Relaxed surfaces of Cu3Au4Al (I4/mmm)

Miller indices refer to the conventional cell with roughly a = 4.1 Å, c = 13.7 Å. A slab's termination, or an adsorbate's site, needn't be the most stable one. Unless it was free, the lattice is the bulk crystal's, which may come from another functional.

A (114) slab (5 Al, 20 Au and 15 Cu atoms), relaxed in r2SCAN with the first 8 atoms held:
40
Lattice="6.0043 0 0 3.0022 8.9018 0 0 0 23.1011" pbc="T T F"
Au 4.503 5.051 11.549
Au 7.505 5.051 11.549
Cu 3.002 7.269 11.543
Au 1.501 0.603 11.552
Au 4.503 0.603 11.552
Al 3.002 2.827 11.551
Cu 6.004 2.827 11.551
Cu 6.004 7.286 11.558
Au 1.489 0.226 7.085
Au 4.515 0.226 7.085
Au 4.497 4.72 7.092
Au 7.512 4.72 7.092
Al 3.002 6.921 7.141
Cu 3.002 2.421 7.204
Cu 6.004 2.458 7.177
Cu 6.004 6.918 7.153
Cu 3.002 0.473 9.281
Cu 6.004 0.493 9.318
Cu 3.002 4.936 9.336
Al 6.004 4.939 9.275
Au 1.502 2.715 9.368
Au 4.502 2.715 9.368
Au 4.502 7.147 9.382
Au 7.507 7.147 9.382
Au 1.502 2.939 13.733
Au 4.502 2.939 13.733
Au 4.504 7.409 13.719
Au 7.504 7.409 13.719
Cu 3.002 0.718 13.765
Al 6.004 0.715 13.826
Cu 3.002 5.181 13.821
Cu 6.004 5.16 13.783
Cu 3.002 3.232 15.897
Cu 6.004 3.196 15.924
Cu 3.002 7.637 15.948
Au 1.507 0.933 16.009
Au 4.497 0.933 16.009
Au 4.515 5.427 16.016
Au 7.493 5.427 16.016
Al 6.004 7.635 15.96

A (116) slab (12 Al, 48 Au and 36 Cu atoms), relaxed in r2SCAN with the first 36 atoms held:
96
Lattice="6.0043 0 0 0 22.2987 0 0 0 24.8562" pbc="T T F"
Cu 0 8.229 10.649
Cu 0 19.379 10.649
Cu 3.002 8.243 10.668
Cu 3.002 19.392 10.668
Au 1.501 10.418 11.102
Au 4.503 10.418 11.102
Au 1.501 21.567 11.102
Au 4.503 21.567 11.102
Cu 0 1.449 11.543
Al 3.002 1.449 11.543
Cu 0 12.598 11.543
Al 3.002 12.598 11.543
Au 1.501 3.629 11.984
Au 4.503 3.629 11.984
Au 1.501 14.778 11.984
Au 4.503 14.778 11.984
Cu 0 5.817 12.437
Cu 3.002 5.804 12.419
Cu 0 16.967 12.437
Cu 3.002 16.953 12.419
Au 1.501 7.993 12.872
Au 4.503 7.993 12.872
Au 1.501 19.142 12.872
Au 4.503 19.142 12.872
Al 0 10.173 13.313
Cu 3.002 10.173 13.313
Al 0 21.322 13.313
Cu 3.002 21.322 13.313
Au 1.501 1.203 13.754
Au 4.503 1.203 13.754
Au 1.501 12.353 13.754
Au 4.503 12.353 13.754
Cu 0 3.379 14.188
Cu 3.002 3.392 14.207
Cu 0 14.528 14.188
Cu 3.002 14.542 14.207
Cu 0 2.609 7.491
Cu 3.002 2.595 7.513
Au 1.506 4.693 7.563
Au 4.499 4.693 7.563
Au 1.524 15.464 7.682
Au 4.48 15.464 7.682
Cu 0 17.544 8.029
Al 3.002 17.551 8.019
Al 3.002 6.718 8.121
Cu 0 6.72 8.151
Au 1.505 19.633 8.418
Au 4.499 19.633 8.418
Au 1.504 8.775 8.468
Au 4.5 8.775 8.468
Cu 3.002 10.847 8.922
Cu 0 21.707 8.891
Cu 3.002 21.732 8.854
Cu 0 10.842 8.954
Au 1.49 1.553 9.31
Au 4.514 1.553 9.31
Au 1.509 12.947 9.287
Au 4.496 12.947 9.287
Al 0 3.851 9.717
Cu 3.002 3.788 9.765
Cu 3.002 15.045 9.834
Al 0 15.059 9.764
Au 1.511 6.029 10.281
Au 4.493 6.029 10.281
Au 1.502 17.232 10.294
Au 4.502 17.232 10.294
Au 1.5 5.539 14.562
Au 4.505 5.539 14.562
Au 1.491 16.742 14.576
Au 4.513 16.742 14.576
Cu 0 7.726 15.022
Al 3.002 7.712 15.092
Al 3.002 18.92 15.139
Cu 0 18.983 15.091
Au 1.512 21.218 15.546
Au 4.493 21.218 15.546
Au 1.494 9.824 15.57
Au 4.511 9.824 15.57
Cu 0 11.924 15.935
Cu 3.002 11.928 15.902
Cu 0 1.039 16.002
Cu 3.002 1.064 15.965
Au 1.497 3.138 16.439
Au 4.507 3.138 16.439
Au 1.498 13.996 16.388
Au 4.506 13.996 16.388
Al 0 16.053 16.735
Cu 3.002 16.051 16.705
Al 0 5.219 16.837
Cu 3.002 5.227 16.828
Au 1.478 7.307 17.174
Au 4.526 7.307 17.174
Au 1.497 18.078 17.293
Au 4.508 18.078 17.293
Cu 0 20.176 17.343
Cu 3.002 20.162 17.365
